Relaxed point defects in Cd5Sn3Ge2N10 (Pna21)

Each is one defect in a periodic cell, named by the atoms that it adds and removes. Nearby atoms may have rearranged, and its site needn't be the most stable one. Unless it was free, the lattice is the bulk crystal's, which may come from another functional.

N in place of one Sn atom (Cd40Ge16N81Sn23, charge +3), loosely relaxed in r2SCAN:
160
Lattice="0 7.0537 -5.6118 0 7.0537 5.6118 29.4611 0 0" pbc="T T T"
N 0.596 7.665 -4.126
N 6.163 7.794 -3.717
N 12.112 7.808 -3.736
N 18.067 7.707 -3.569
N 23.909 7.742 -3.576
N 0.749 4.472 -3.389
N 12.366 4.538 -3.389
N 24.073 4.636 -3.374
N 18.23 4.651 -3.376
N 15.48 6.073 -3.377
N 21.372 6.069 -3.379
N 27.119 6.101 -3.413
N 6.594 4.491 -3.339
N 3.474 5.886 -3.306
N 9.295 5.95 -3.346
Cd 28.958 9.763 -2.998
Sn 29.085 6.122 -2.934
Ge 2.52 4.348 -2.776
Ge 8.396 4.39 -2.795
Sn 14.33 4.444 -2.806
Sn 20.21 4.444 -2.828
Sn 26.04 4.446 -2.825
Sn 5.481 6.122 -2.762
Sn 11.278 6.179 -2.808
Ge 17.275 6.184 -2.817
Ge 23.156 6.196 -2.832
Cd 2.545 7.889 -2.805
Cd 8.277 7.928 -2.814
Cd 14.205 7.884 -2.824
Cd 20.212 7.935 -2.836
Cd 26.016 7.983 -2.789
Cd 5.47 9.696 -2.785
Cd 11.3 9.687 -2.813
Cd 17.252 9.702 -2.843
Cd 23.031 9.722 -2.842
N 23.275 6.328 -0.962
N 2.524 4.213 -0.896
N 8.45 4.263 -0.923
N 17.34 6.292 -0.943
N 29.09 6.356 -0.896
N 2.586 11.306 -0.873
N 8.5 11.328 -0.933
N 20.308 4.211 -0.77
N 14.326 4.318 -0.76
N 11.38 6.392 -0.751
N 20.307 11.261 -0.772
N 14.329 11.372 -0.76
N 26.107 4.298 -0.738
N 5.528 6.359 -0.711
N 28.729 9.632 -0.683
N 26.233 11.349 -0.723
N 13.963 0.969 -0.569
N 20.149 1.096 -0.569
N 25.962 1.194 -0.574
N 11.205 2.393 -0.552
N 17.079 2.503 -0.589
N 22.844 2.559 -0.574
N 28.582 2.854 -0.585
N 2.354 8.035 -0.587
N 13.968 8.02 -0.568
N 20.157 8.153 -0.572
N 11.219 9.447 -0.55
N 17.082 9.557 -0.589
N 22.858 9.621 -0.573
N 8.038 0.995 -0.541
N 5.23 2.346 -0.518
N 8.083 8.027 -0.546
N 25.993 8.233 -0.532
N 5.399 9.471 -0.527
N 1.949 0.812 -0.436
Ge 6.264 0.853 0.03
Ge 12.171 0.864 0.001
Sn 18.173 0.865 -0.014
Sn 23.975 0.929 -0.018
Sn 9.227 2.606 0.008
Sn 15.116 2.598 0
Ge 21.045 2.659 -0.022
Ge 26.859 2.734 0.016
Cd 6.383 4.352 -0.006
Cd 12.2 4.398 -0.028
Cd 18.151 4.409 -0.028
Cd 23.932 4.432 -0.005
Cd 0.457 4.461 0.023
Cd 3.403 6.11 0.032
Cd 9.239 6.16 -0.004
Cd 15.248 6.212 -0.022
Cd 21.176 6.179 -0.037
Cd 26.995 6.247 0.011
Ge 6.307 7.909 0.022
Ge 12.175 7.914 0.002
Sn 18.177 7.918 -0.013
Sn 0.393 8.022 -0.017
Sn 23.992 7.998 -0.01
Sn 3.445 9.661 0.04
Sn 9.242 9.657 0.005
Sn 15.117 9.65 0.001
Ge 21.059 9.718 -0.021
Ge 26.947 9.774 -0.013
Cd 0.518 11.352 0.005
Cd 6.457 11.438 0.008
Cd 12.2 11.455 -0.03
Cd 18.152 11.463 -0.028
Cd 24.016 11.478 -0.025
Cd 9.236 13.237 -0.002
Cd 21.178 13.227 -0.039
Cd 15.245 13.268 -0.022
Cd 26.99 13.381 -0.02
Sn 3.276 2.585 0.083
Cd 3.501 13.092 0.063
N 0.823 0.357 0.17
N 20.965 2.782 1.847
N 20.956 9.833 1.846
N 26.849 2.801 1.893
N 6.187 7.805 1.888
N 12.112 7.807 1.876
N 26.92 9.883 1.863
N 15.124 2.724 2.045
N 18.069 7.706 2.043
N 23.92 7.742 2.041
N 0.424 7.918 2.028
N 15.123 9.778 2.045
N 3.263 2.849 2.113
N 9.14 2.841 2.063
N 3.297 9.87 2.104
N 9.14 9.901 2.061
N 12.367 4.536 2.224
N 24.107 4.648 2.249
N 18.234 4.651 2.236
N 15.481 6.072 2.234
N 21.385 6.067 2.229
N 6.602 4.49 2.255
N 0.748 4.564 2.326
N 3.486 5.918 2.314
N 9.298 5.952 2.262
N 27.223 6.107 2.352
Ge 8.403 4.39 2.81
Sn 14.331 4.444 2.807
Sn 20.216 4.446 2.783
Sn 26.066 4.46 2.836
Sn 5.492 6.129 2.818
Sn 11.278 6.178 2.805
Ge 17.276 6.183 2.793
Ge 23.166 6.196 2.792
Cd 2.52 7.894 2.821
Cd 8.286 7.932 2.8
Cd 14.206 7.884 2.786
Cd 20.213 7.93 2.779
Cd 26.043 8.016 2.77
Cd 5.47 9.691 2.843
Cd 11.301 9.689 2.796
Cd 17.251 9.7 2.769
Cd 23.019 9.716 2.77
Ge 2.54 4.395 2.869
Sn 29.181 6.255 2.933
Cd 28.953 9.707 2.911
N 17.337 6.291 4.668
N 23.271 6.311 4.657
N 5.536 6.356 4.878
N 11.376 6.397 4.861
N 29.42 6.584 5.118

N in place of one Sn atom (Cd40Ge16N81Sn23, charge -1), loosely relaxed in r2SCAN:
160
Lattice="0 7.0537 -5.6118 0 7.0537 5.6118 29.4611 0 0" pbc="T T T"
N 0.564 7.715 -4.151
N 6.182 7.778 -3.717
N 12.11 7.813 -3.717
N 23.895 7.75 -3.587
N 27.14 6.102 -3.458
N 18.062 7.713 -3.549
N 0.757 4.448 -3.421
N 12.372 4.542 -3.362
N 18.228 4.654 -3.352
N 24.073 4.654 -3.396
N 21.36 6.073 -3.371
N 6.602 4.484 -3.338
N 3.482 5.877 -3.322
N 9.3 5.949 -3.335
N 15.482 6.079 -3.347
Cd 28.965 9.724 -3.206
Sn 29.121 6.13 -2.965
Sn 26.062 4.452 -2.854
Ge 2.517 4.338 -2.795
Ge 8.391 4.39 -2.786
Sn 20.216 4.447 -2.812
Sn 14.335 4.451 -2.776
Sn 5.463 6.111 -2.765
Sn 11.276 6.182 -2.792
Ge 17.279 6.189 -2.797
Ge 23.157 6.202 -2.833
Cd 2.498 7.881 -2.826
Cd 8.264 7.929 -2.806
Cd 14.205 7.888 -2.797
Cd 20.222 7.94 -2.815
Cd 26.05 7.983 -2.831
Cd 5.43 9.685 -2.809
Cd 11.297 9.693 -2.793
Cd 17.256 9.707 -2.817
Cd 23.055 9.732 -2.846
N 23.238 6.347 -0.967
N 2.542 4.212 -0.919
N 8.449 4.264 -0.914
N 17.34 6.3 -0.923
N 29.092 6.356 -0.926
N 2.624 11.284 -0.903
N 8.504 11.327 -0.923
N 20.296 4.212 -0.755
N 26.062 4.291 -0.788
N 28.717 9.626 -0.776
N 20.299 11.269 -0.756
N 26.237 11.374 -0.75
N 14.326 4.323 -0.732
N 5.538 6.35 -0.712
N 11.381 6.395 -0.735
N 14.326 11.377 -0.732
N 20.138 1.102 -0.551
N 25.964 1.212 -0.611
N 17.07 2.509 -0.561
N 22.829 2.563 -0.574
N 2.342 8.024 -0.604
N 20.146 8.167 -0.552
N 25.982 8.247 -0.571
N 17.071 9.564 -0.561
N 22.852 9.636 -0.571
N 8.043 0.997 -0.534
N 13.959 0.974 -0.539
N 5.227 2.335 -0.513
N 11.204 2.399 -0.529
N 28.676 2.673 -0.459
N 8.092 8.025 -0.539
N 13.965 8.024 -0.539
N 5.404 9.454 -0.542
N 11.22 9.45 -0.528
N 2.025 0.75 -0.422
Ge 26.918 2.768 -0.051
Ge 26.96 9.785 -0.058
Cd 27.091 13.43 -0.072
Ge 6.255 0.845 0.027
Ge 12.165 0.868 0.02
Sn 18.169 0.871 0.006
Sn 24.005 0.948 -0.032
Sn 3.225 2.545 0.05
Sn 9.219 2.609 0.02
Sn 15.108 2.602 0.03
Ge 21.05 2.663 -0.009
Cd 6.344 4.329 -0.011
Cd 0.42 4.433 -0.033
Cd 12.194 4.402 -0.004
Cd 18.152 4.415 -0.005
Cd 23.968 4.441 -0.019
Cd 3.369 6.102 0.015
Cd 9.227 6.157 0.008
Cd 15.249 6.218 0.005
Cd 21.182 6.188 -0.027
Cd 26.998 6.223 -0.044
Ge 6.306 7.9 0.019
Ge 12.171 7.916 0.019
Sn 18.175 7.93 0.006
Sn 0.363 8.028 -0.039
Sn 24.001 8.003 -0.029
Sn 3.435 9.641 0.027
Sn 9.237 9.657 0.018
Sn 15.109 9.656 0.03
Ge 21.064 9.727 -0.011
Cd 0.528 11.306 -0.034
Cd 6.43 11.421 0.005
Cd 12.193 11.46 -0.006
Cd 18.155 11.469 -0.007
Cd 24.053 11.498 -0.045
Cd 3.48 13.095 0.039
Cd 9.22 13.238 0.009
Cd 21.193 13.236 -0.025
Cd 15.244 13.274 0.006
N 0.839 0.33 0.172
N 26.789 2.815 1.843
N 26.929 9.886 1.821
N 20.954 2.785 1.86
N 6.202 7.798 1.886
N 12.11 7.81 1.895
N 20.954 9.839 1.858
N 23.905 7.756 2.027
N 0.403 7.927 2.009
N 15.119 2.73 2.073
N 3.264 2.841 2.082
N 9.146 2.845 2.075
N 18.063 7.713 2.062
N 15.118 9.783 2.073
N 3.312 9.859 2.091
N 9.149 9.902 2.074
N 21.368 6.077 2.24
N 6.604 4.484 2.255
N 12.371 4.542 2.252
N 0.747 4.575 2.303
N 18.231 4.656 2.26
N 24.082 4.662 2.25
N 3.487 5.915 2.293
N 9.3 5.951 2.274
N 15.483 6.079 2.263
N 27.209 6.109 2.281
Cd 26.071 8.02 2.74
Ge 2.529 4.384 2.843
Ge 8.393 4.39 2.82
Sn 14.336 4.451 2.836
Sn 20.221 4.451 2.799
Sn 26.07 4.47 2.803
Sn 5.475 6.123 2.809
Sn 11.275 6.181 2.822
Ge 17.279 6.189 2.814
Ge 23.162 6.211 2.789
Cd 2.473 7.892 2.83
Cd 8.273 7.933 2.81
Cd 14.205 7.887 2.815
Cd 20.222 7.941 2.797
Cd 5.446 9.683 2.846
Cd 11.299 9.692 2.817
Cd 17.254 9.705 2.795
Cd 23.052 9.737 2.769
Sn 29.165 6.26 2.925
Cd 28.949 9.719 2.994
N 17.332 6.298 4.689
N 23.251 6.334 4.654
N 5.563 6.34 4.869
N 11.374 6.401 4.879
N 0.052 6.492 5.13

N in place of one Sn atom (Cd40Ge16N81Sn23, charge +2, atomic moments summing to 0.7 μB), loosely relaxed in r2SCAN:
160
Lattice="0 7.0537 -5.6118 0 7.0537 5.6118 29.4611 0 0" pbc="T T T"
N 0.593 7.675 -4.12
N 6.163 7.795 -3.709
N 12.1 7.817 -3.742
N 18.066 7.708 -3.581
N 23.912 7.733 -3.577
N 0.748 4.479 -3.38
N 12.368 4.542 -3.391
N 18.23 4.649 -3.385
N 24.074 4.632 -3.375
N 15.484 6.079 -3.384
N 21.372 6.067 -3.386
N 27.118 6.098 -3.411
N 6.595 4.492 -3.332
N 3.478 5.887 -3.297
N 9.297 5.951 -3.343
Cd 28.956 9.767 -2.963
Sn 29.08 6.128 -2.929
Cd 17.239 9.7 -2.853
Ge 2.522 4.35 -2.769
Ge 8.405 4.392 -2.792
Sn 14.342 4.449 -2.815
Sn 20.202 4.444 -2.837
Sn 26.029 4.443 -2.819
Sn 5.492 6.123 -2.754
Sn 11.292 6.183 -2.811
Ge 17.277 6.185 -2.829
Ge 23.144 6.189 -2.828
Cd 2.55 7.887 -2.798
Cd 8.298 7.927 -2.808
Cd 14.211 7.886 -2.83
Cd 20.195 7.934 -2.842
Cd 26.002 7.977 -2.783
Cd 5.485 9.697 -2.776
Cd 11.317 9.696 -2.813
Cd 23.012 9.713 -2.842
N 17.349 6.293 -0.956
N 23.274 6.32 -0.963
N 2.529 4.209 -0.889
N 8.447 4.263 -0.92
N 29.09 6.344 -0.888
N 2.585 11.306 -0.864
N 8.495 11.328 -0.929
N 20.316 4.207 -0.78
N 14.331 4.325 -0.772
N 11.376 6.398 -0.756
N 20.314 11.261 -0.782
N 14.331 11.38 -0.772
N 26.125 4.286 -0.739
N 5.529 6.363 -0.703
N 28.733 9.629 -0.664
N 26.233 11.338 -0.722
N 13.957 0.973 -0.573
N 20.148 1.095 -0.577
N 25.965 1.18 -0.572
N 11.205 2.401 -0.551
N 17.075 2.506 -0.598
N 22.845 2.551 -0.578
N 28.578 2.854 -0.588
N 2.353 8.032 -0.579
N 13.961 8.023 -0.572
N 20.151 8.155 -0.577
N 17.074 9.56 -0.598
N 22.857 9.616 -0.575
N 8.038 0.999 -0.536
N 5.234 2.347 -0.51
N 8.083 8.03 -0.539
N 25.99 8.229 -0.528
N 5.397 9.471 -0.519
N 11.218 9.454 -0.55
N 1.952 0.818 -0.429
Ge 6.273 0.853 0.038
Ge 12.172 0.869 -0.003
Sn 18.162 0.867 -0.024
Sn 23.959 0.92 -0.018
Sn 9.24 2.61 0.011
Sn 15.109 2.603 -0.01
Ge 21.039 2.655 -0.029
Ge 26.829 2.727 0.025
Cd 6.4 4.355 0.003
Cd 12.216 4.407 -0.032
Cd 18.141 4.41 -0.039
Cd 23.924 4.426 -0.009
Cd 0.481 4.473 0.042
Cd 3.415 6.109 0.039
Cd 9.256 6.159 -0.002
Cd 15.25 6.219 -0.031
Cd 21.154 6.184 -0.047
Cd 26.979 6.243 0.014
Ge 6.316 7.911 0.031
Ge 12.175 7.918 -0.003
Sn 18.164 7.925 -0.024
Sn 0.392 8.011 -0.01
Sn 23.975 7.985 -0.015
Sn 3.449 9.659 0.047
Sn 9.253 9.66 0.008
Sn 15.108 9.657 -0.011
Ge 21.047 9.715 -0.029
Ge 26.942 9.765 -0.005
Cd 0.52 11.352 0.014
Cd 6.47 11.44 0.016
Cd 12.215 11.465 -0.033
Cd 18.141 11.463 -0.039
Cd 23.995 11.47 -0.022
Cd 9.253 13.237 0
Cd 21.157 13.228 -0.044
Cd 15.247 13.274 -0.03
Cd 26.969 13.363 -0.015
Sn 3.287 2.585 0.093
Cd 3.505 13.094 0.072
N 0.817 0.364 0.175
N 20.967 2.781 1.839
N 20.959 9.832 1.839
N 26.864 2.794 1.899
N 6.184 7.807 1.897
N 12.1 7.815 1.871
N 26.922 9.88 1.868
N 15.113 2.727 2.032
N 18.068 7.707 2.031
N 23.923 7.735 2.039
N 0.433 7.905 2.035
N 15.112 9.781 2.032
N 3.268 2.845 2.123
N 9.133 2.842 2.066
N 3.297 9.871 2.112
N 9.133 9.901 2.064
N 12.368 4.541 2.223
N 24.108 4.64 2.248
N 18.233 4.65 2.227
N 15.485 6.078 2.226
N 21.386 6.063 2.223
N 6.601 4.492 2.262
N 0.753 4.558 2.339
N 3.489 5.916 2.321
N 9.299 5.953 2.266
N 27.226 6.1 2.359
Ge 8.411 4.393 2.814
Sn 14.342 4.449 2.797
Sn 20.206 4.444 2.774
Sn 26.058 4.455 2.838
Sn 5.501 6.13 2.827
Sn 11.292 6.182 2.802
Ge 17.277 6.184 2.783
Ge 23.157 6.19 2.787
Cd 2.529 7.892 2.828
Cd 8.305 7.931 2.806
Cd 14.211 7.886 2.781
Cd 20.198 7.929 2.77
Cd 26.029 8.011 2.767
Cd 11.317 9.697 2.796
Cd 17.238 9.699 2.758
Cd 23.003 9.71 2.767
Ge 2.549 4.391 2.878
Sn 29.181 6.249 2.939
Cd 5.482 9.693 2.851
Cd 28.954 9.71 2.877
N 17.344 6.291 4.656
N 23.275 6.302 4.652
N 5.533 6.359 4.886
N 11.372 6.403 4.857
N 29.42 6.598 5.125

Cd in place of one N atom (Cd41Ge16N79Sn24, charge +1), loosely relaxed in r2SCAN:
160
Lattice="0 7.0537 -5.6118 0 7.0537 5.6118 29.4611 0 0" pbc="T T T"
N 6.189 7.834 -3.775
N 12.097 7.852 -3.731
N 0.4 7.832 -3.585
N 23.904 7.66 -3.538
N 0.758 4.481 -3.394
N 6.606 4.54 -3.387
N 24.124 4.499 -3.368
N 12.34 4.595 -3.389
N 3.49 5.93 -3.384
N 9.286 6.002 -3.369
N 21.446 5.966 -3.378
N 27.131 5.99 -3.396
N 18.256 4.712 -3.295
N 15.513 6.099 -3.311
Cd 18.694 8.147 -3.284
Cd 2.533 7.935 -2.856
Cd 23.154 9.738 -2.882
Sn 26.102 4.324 -2.816
Ge 2.551 4.395 -2.831
Ge 8.387 4.44 -2.824
Sn 14.281 4.491 -2.774
Ge 23.256 6.042 -2.828
Sn 29.101 6.113 -2.819
Sn 5.467 6.167 -2.835
Sn 11.247 6.23 -2.806
Cd 14.18 7.914 -2.829
Cd 26.09 7.892 -2.811
Cd 8.255 7.98 -2.84
Cd 5.465 9.732 -2.838
Cd 11.254 9.717 -2.81
Cd 28.978 9.725 -2.837
Sn 20.229 4.413 -2.739
Ge 17.227 6.113 -2.567
Cd 16.974 10.119 -2.59
Cd 21.135 7.855 -2.314
N 2.606 4.291 -0.958
N 8.498 4.316 -0.959
N 23.234 6.256 -0.955
N 2.604 11.345 -0.958
N 8.497 11.375 -0.96
N 16.998 2.575 -0.763
N 26.155 4.137 -0.76
N 29.079 6.238 -0.779
N 5.561 6.411 -0.783
N 11.356 6.437 -0.755
N 26.14 11.185 -0.755
N 14.318 11.412 -0.752
N 20.186 1.052 -0.717
N 20.302 4.13 -0.692
N 14.252 4.357 -0.74
N 17.241 6.195 -0.71
N 20.277 11.21 -0.693
N 2.355 1.016 -0.606
N 8.086 1.018 -0.577
N 25.98 1.079 -0.559
N 11.202 2.425 -0.557
N 5.401 2.459 -0.578
N 28.717 2.525 -0.577
N 2.358 8.07 -0.606
N 8.085 8.08 -0.576
N 13.919 8.057 -0.579
N 25.967 8.133 -0.554
N 5.401 9.515 -0.578
N 22.805 9.507 -0.602
N 28.715 9.576 -0.588
N 13.959 0.99 -0.523
N 22.861 2.495 -0.458
N 11.2 9.497 -0.548
N 17.044 9.588 -0.454
N 20.176 8.088 -0.346
Sn 18.139 0.943 -0.226
Sn 24.019 0.845 0.013
Sn 0.404 0.9 -0.012
Ge 6.299 0.901 -0.028
Ge 12.154 0.903 0.008
Ge 21.044 2.546 -0.008
Sn 9.218 2.648 -0.018
Sn 15.087 2.648 -0.023
Ge 26.939 2.613 -0.007
Sn 3.433 2.663 -0.026
Cd 0.528 4.343 -0.033
Cd 18.141 4.31 0.043
Cd 6.417 4.438 -0.041
Cd 12.124 4.438 -0.024
Cd 24.04 4.369 -0.017
Cd 26.975 6.133 -0.035
Cd 3.422 6.166 -0.033
Cd 9.206 6.215 -0.015
Cd 15.108 6.248 0.045
Sn 18.137 7.897 -0.01
Sn 24.001 7.911 0.007
Sn 0.406 7.955 -0.015
Ge 6.298 7.958 -0.028
Ge 12.129 7.957 -0.001
Sn 3.433 9.718 -0.026
Sn 9.215 9.71 -0.014
Sn 15.024 9.675 0.04
Ge 26.939 9.663 -0.011
Cd 0.526 11.392 -0.034
Cd 24.008 11.374 -0.022
Cd 6.417 11.494 -0.041
Cd 12.164 11.502 -0.024
Cd 3.42 13.22 -0.033
Cd 21.147 13.228 -0.023
Cd 26.971 13.181 -0.035
Cd 9.221 13.268 -0.015
Cd 15.248 13.3 0.015
Cd 21.208 6.016 0.099
Ge 21.06 9.71 0.092
Cd 18.139 11.547 0.059
N 6.187 7.835 1.837
N 20.816 2.596 1.901
N 26.86 2.715 1.865
N 12.093 7.851 1.874
N 26.889 9.748 1.86
N 21.001 9.828 1.937
N 15.059 2.783 2.033
N 3.321 2.872 2.025
N 9.13 2.894 2.034
N 18.054 7.728 2.047
N 0.409 7.83 2.024
N 3.323 9.927 2.026
N 9.139 9.95 2.039
N 23.883 7.674 2.063
N 15.042 9.822 2.067
N 0.757 4.482 2.219
N 6.603 4.539 2.224
N 12.295 4.581 2.228
N 24.107 4.603 2.246
N 3.49 5.928 2.228
N 9.275 6.005 2.243
N 27.135 6.002 2.214
N 18.249 4.689 2.258
N 21.383 5.933 2.31
N 15.429 6.102 2.265
Cd 17.193 9.736 2.645
Cd 20.234 7.854 2.68
Ge 2.55 4.394 2.781
Ge 8.384 4.439 2.787
Sn 26.086 4.358 2.805
Sn 14.232 4.505 2.819
Ge 23.169 6.124 2.836
Sn 29.104 6.116 2.795
Sn 5.466 6.167 2.777
Sn 11.232 6.238 2.807
Ge 17.23 6.219 2.767
Cd 2.539 7.934 2.756
Cd 14.157 7.921 2.835
Cd 26.067 7.891 2.791
Cd 8.252 7.986 2.771
Cd 5.466 9.734 2.775
Cd 11.275 9.735 2.793
Cd 28.993 9.719 2.783
Sn 20.198 4.345 2.865
Cd 23.055 9.628 2.869
N 17.305 6.286 4.625
N 23.259 6.237 4.699
N 29.077 6.236 4.835
N 5.557 6.41 4.828
N 11.377 6.437 4.858

Cd in place of one N atom (Cd41Ge16N79Sn24, charge +3), loosely relaxed in r2SCAN:
160
Lattice="0 7.0537 -5.6118 0 7.0537 5.6118 29.4611 0 0" pbc="T T T"
N 6.189 7.831 -3.81
N 12.102 7.842 -3.739
N 0.386 7.844 -3.615
N 23.873 7.657 -3.512
N 0.753 4.486 -3.425
N 6.609 4.539 -3.422
N 24.117 4.484 -3.364
N 12.34 4.587 -3.39
N 3.485 5.934 -3.421
N 9.286 6.001 -3.395
N 27.124 5.993 -3.41
N 18.263 4.685 -3.261
N 21.417 5.982 -3.31
N 15.495 6.112 -3.318
Cd 18.979 8.149 -3.281
Ge 2.554 4.398 -2.865
Ge 8.381 4.438 -2.85
Sn 5.462 6.164 -2.871
Cd 2.535 7.939 -2.894
Cd 8.237 7.982 -2.869
Cd 5.458 9.73 -2.875
Cd 28.99 9.735 -2.858
Cd 23.277 9.77 -2.859
Sn 26.121 4.322 -2.823
Sn 14.258 4.487 -2.761
Ge 23.264 6.016 -2.812
Sn 29.113 6.12 -2.845
Sn 11.228 6.226 -2.815
Cd 14.127 7.923 -2.793
Cd 26.121 7.888 -2.81
Cd 11.228 9.711 -2.822
Sn 20.241 4.407 -2.688
Ge 17.199 6.074 -2.639
Cd 16.997 10.011 -2.622
Cd 21.392 7.895 -2.169
N 2.603 4.296 -0.993
N 8.512 4.319 -0.987
N 2.603 11.349 -0.993
N 8.511 11.375 -0.987
N 23.194 6.271 -0.934
N 26.131 4.14 -0.768
N 29.078 6.248 -0.807
N 17.299 6.279 -0.809
N 5.565 6.407 -0.82
N 11.38 6.426 -0.765
N 26.121 11.185 -0.763
N 14.297 4.371 -0.727
N 14.315 11.407 -0.735
N 2.353 1.022 -0.642
N 8.09 1.017 -0.609
N 25.963 1.082 -0.556
N 11.209 2.428 -0.566
N 5.405 2.459 -0.615
N 28.7 2.534 -0.597
N 17.016 2.585 -0.587
N 20.27 4.118 -0.64
N 2.358 8.075 -0.645
N 8.089 8.073 -0.608
N 25.959 8.134 -0.56
N 5.406 9.514 -0.616
N 11.207 9.485 -0.561
N 22.763 9.471 -0.586
N 28.704 9.584 -0.611
N 20.257 11.218 -0.634
N 13.954 0.995 -0.536
N 20.138 1.024 -0.534
N 13.939 8.052 -0.549
N 17.041 9.572 -0.459
N 22.823 2.483 -0.421
N 20.118 8.11 -0.369
Sn 18.108 0.925 -0.299
Ge 6.295 0.9 -0.062
Sn 3.435 2.668 -0.064
Cd 0.541 4.351 -0.063
Cd 6.411 4.437 -0.076
Cd 27.001 6.13 -0.05
Cd 3.424 6.171 -0.069
Ge 6.294 7.954 -0.062
Sn 3.437 9.723 -0.065
Cd 0.539 11.402 -0.065
Cd 6.411 11.492 -0.076
Cd 3.423 13.225 -0.07
Sn 24.025 0.842 0.036
Sn 0.409 0.912 -0.042
Ge 12.131 0.898 0
Sn 9.204 2.648 -0.041
Sn 15.028 2.644 0.026
Ge 26.935 2.619 -0.014
Cd 12.107 4.434 -0.028
Cd 24.051 4.372 -0.014
Cd 9.192 6.214 -0.038
Sn 24.025 7.904 0.044
Sn 0.415 7.966 -0.046
Ge 12.122 7.95 0
Sn 9.203 9.705 -0.039
Ge 26.944 9.667 -0.02
Cd 24.026 11.362 -0.019
Cd 12.122 11.488 -0.026
Cd 26.993 13.18 -0.045
Cd 9.198 13.268 -0.038
Cd 15.152 13.299 0.036
Ge 21.038 2.57 0.08
Cd 18.134 4.4 0.089
Cd 21.2 6.015 0.146
Cd 15.121 6.258 0.054
Sn 18.124 7.925 0.096
Sn 15.017 9.681 0.059
Ge 21.034 9.706 0.136
Cd 18.119 11.498 0.093
Cd 21.191 13.182 0.053
N 6.187 7.832 1.802
N 26.876 9.744 1.849
N 26.83 2.717 1.857
N 12.099 7.842 1.873
N 20.77 2.591 1.977
N 3.317 2.874 1.987
N 9.135 2.894 2.009
N 0.405 7.844 1.993
N 20.978 9.806 1.987
N 3.319 9.93 1.987
N 9.143 9.95 2.011
N 15.058 2.773 2.069
N 23.866 7.688 2.093
N 15.072 9.828 2.092
N 0.752 4.486 2.189
N 6.605 4.537 2.19
N 12.305 4.575 2.222
N 24.114 4.638 2.244
N 3.486 5.931 2.191
N 9.277 6.004 2.217
N 27.14 6.018 2.196
N 18.061 7.724 2.155
N 18.24 4.675 2.32
N 15.441 6.095 2.281
N 21.37 5.946 2.355
Ge 2.553 4.396 2.747
Sn 5.462 6.163 2.74
Cd 2.546 7.939 2.721
Cd 8.235 7.986 2.742
Cd 5.46 9.733 2.738
Cd 17.166 9.739 2.743
Ge 8.378 4.436 2.76
Sn 26.116 4.377 2.799
Sn 14.221 4.499 2.839
Sn 29.123 6.128 2.769
Sn 11.219 6.228 2.798
Ge 17.213 6.191 2.825
Cd 20.267 7.85 2.773
Cd 14.126 7.92 2.826
Cd 26.1 7.894 2.801
Cd 11.241 9.722 2.784
Cd 29.01 9.727 2.764
Sn 20.198 4.36 2.928
Ge 23.177 6.137 2.865
Cd 23.081 9.632 2.901
N 23.238 6.238 4.727
N 17.27 6.257 4.706
N 29.073 6.247 4.808
N 5.563 6.407 4.792
N 11.39 6.425 4.847
